Relaxed structures: R-3c Ga2O3(01-12) on P21/c TaON(100)

1 cell of Ga2O3(01-12) on 1 of TaON(100), with [2-1-10] along [010]; the film is strained by +0.9% and −2.7% in the plane and +1.1% along its normal. The learned potential PET-MAD placed the film on the substrate, for up to three pairs of terminations. DFT then relaxed up to 6 Å on each side of the interface, with the rest of the substrate held and the rest of the film rigid, and the same atoms of each slab alone.

The interface (20 Ga, 16 N, 46 O and 16 Ta atoms), relaxed in r2SCAN+rVV10:
98
Lattice="5.0313 0 0 0 5.1739 0 0 0 50.4" pbc="T T F"
O 1.169 0.209 6.775
O 1.349 2.797 6.774
Ta 2.158 1.401 7.917
Ta 0.357 3.987 7.92
N 3.767 0.172 8.508
N 3.779 2.757 8.51
N 1.295 0.059 9.262
N 1.22 2.645 9.263
Ta 4.754 1.399 9.877
Ta 2.793 3.986 9.875
O 3.395 2.288 11.003
O 4.152 4.875 11.002
O 0.858 1.373 11.655
O 1.659 3.96 11.654
Ta 2.291 2.242 12.759
Ta 0.225 4.829 12.759
N 3.742 0.995 13.49
N 3.805 3.582 13.49
N 1.29 0.886 14.05
N 1.226 3.473 14.05
Ta 4.807 2.226 14.781
Ta 2.74 4.813 14.781
O 4.168 0.496 15.905
O 3.379 3.083 15.905
O 0.864 2.208 16.523
O 1.652 4.795 16.523
Ta 0.225 0.478 17.647
Ta 2.291 3.065 17.647
N 3.742 1.818 18.378
N 3.805 4.405 18.378
N 1.29 1.709 18.938
N 1.226 4.296 18.938
Ta 2.74 0.463 19.669
Ta 4.807 3.049 19.669
O 4.171 1.318 20.785
O 3.377 3.905 20.785
O 1.647 0.44 21.417
O 0.869 3.027 21.417
Ta 0.221 1.293 22.534
Ta 2.295 3.88 22.534
N 3.806 0.05 23.226
N 3.741 2.637 23.226
N 1.299 2.521 23.848
N 1.217 5.108 23.848
Ta 2.735 1.264 24.543
Ta 4.812 3.851 24.543
O 4.198 2.075 25.532
O 3.349 4.662 25.532
O 1.8 1.231 26.558
O 0.718 3.818 26.558
Ga 0.125 1.981 27.107
Ga 2.392 4.567 27.107
O 4.072 0.641 27.923
O 3.476 3.226 27.923
Ga 2.58 1.748 28.625
Ga 4.966 4.336 28.624
O 0.805 2.511 28.927
O 1.71 5.098 28.928
O 3.279 1.581 30.408
O 4.269 4.168 30.408
Ga 0.004 2.317 30.709
Ga 2.513 4.904 30.709
O 0.994 0.892 31.488
O 1.522 3.479 31.488
Ga 2.52 2.059 32.281
Ga 5.027 4.646 32.281
O 3.273 0.2 32.612
O 4.275 2.787 32.611
O 1.759 1.899 34.051
O 0.758 4.486 34.051
Ga 2.512 0.04 34.382
Ga 0.004 2.627 34.381
O 4.04 1.208 35.167
O 3.509 3.794 35.167
Ga 2.511 2.374 35.952
Ga 0.005 4.961 35.951
O 1.759 0.515 36.282
O 0.757 3.102 36.283
O 3.274 2.214 37.722
O 4.274 4.801 37.722
Ga 2.52 0.355 38.052
Ga 5.027 2.942 38.053
O 0.993 1.522 38.838
O 1.524 4.11 38.838
Ga 5.03 0.1 39.616
Ga 2.516 2.687 39.614
O 3.284 0.835 39.977
O 4.263 3.422 39.975
O 1.733 2.549 41.347
O 0.784 5.136 41.347
Ga 2.561 0.689 41.767
Ga 4.987 3.277 41.766
O 4.071 1.811 42.588
O 3.478 4.397 42.587
Ga 0.192 0.43 43.173
Ga 2.326 3.017 43.174
O 1.799 1.265 43.603
O 0.72 3.853 43.605

The strained slab of R-3c Ga2O3(01-12) alone (20 Ga and 30 O atoms), relaxed in r2SCAN+rVV10:
50
Lattice="5.0313 0 0 0 5.1739 0 0 0 30.24" pbc="T T F"
O 1.79 1.153 6.707
O 0.727 3.74 6.707
Ga 0.184 1.989 7.124
Ga 2.334 4.575 7.124
O 4.067 0.597 7.708
O 3.482 3.184 7.708
Ga 2.557 1.721 8.526
Ga 4.993 4.309 8.527
O 0.782 2.44 8.954
O 1.736 5.027 8.954
O 3.284 1.578 10.313
O 4.265 4.165 10.313
Ga 5.03 2.308 10.681
Ga 2.519 4.895 10.681
O 0.995 0.889 11.466
O 1.522 3.476 11.466
Ga 2.521 2.056 12.228
Ga 5.028 4.643 12.228
O 3.273 0.198 12.559
O 4.276 2.785 12.558
O 1.759 1.896 13.998
O 0.759 4.484 13.998
Ga 2.512 0.037 14.329
Ga 0.005 2.624 14.328
O 4.041 1.205 15.114
O 3.509 3.792 15.114
Ga 2.512 2.371 15.899
Ga 0.005 4.958 15.898
O 1.76 0.513 16.229
O 0.758 3.099 16.23
O 3.274 2.211 17.669
O 4.275 4.798 17.669
Ga 2.521 0.352 17.999
Ga 5.028 2.939 18
O 0.994 1.52 18.785
O 1.525 4.107 18.785
Ga 5.031 0.097 19.562
Ga 2.517 2.684 19.561
O 3.285 0.833 19.924
O 4.264 3.419 19.922
O 1.733 2.546 21.294
O 0.785 5.134 21.294
Ga 2.561 0.686 21.714
Ga 4.987 3.274 21.713
O 4.072 1.809 22.535
O 3.479 4.395 22.534
Ga 0.192 0.427 23.12
Ga 2.326 3.015 23.121
O 1.8 1.263 23.55
O 0.721 3.85 23.552
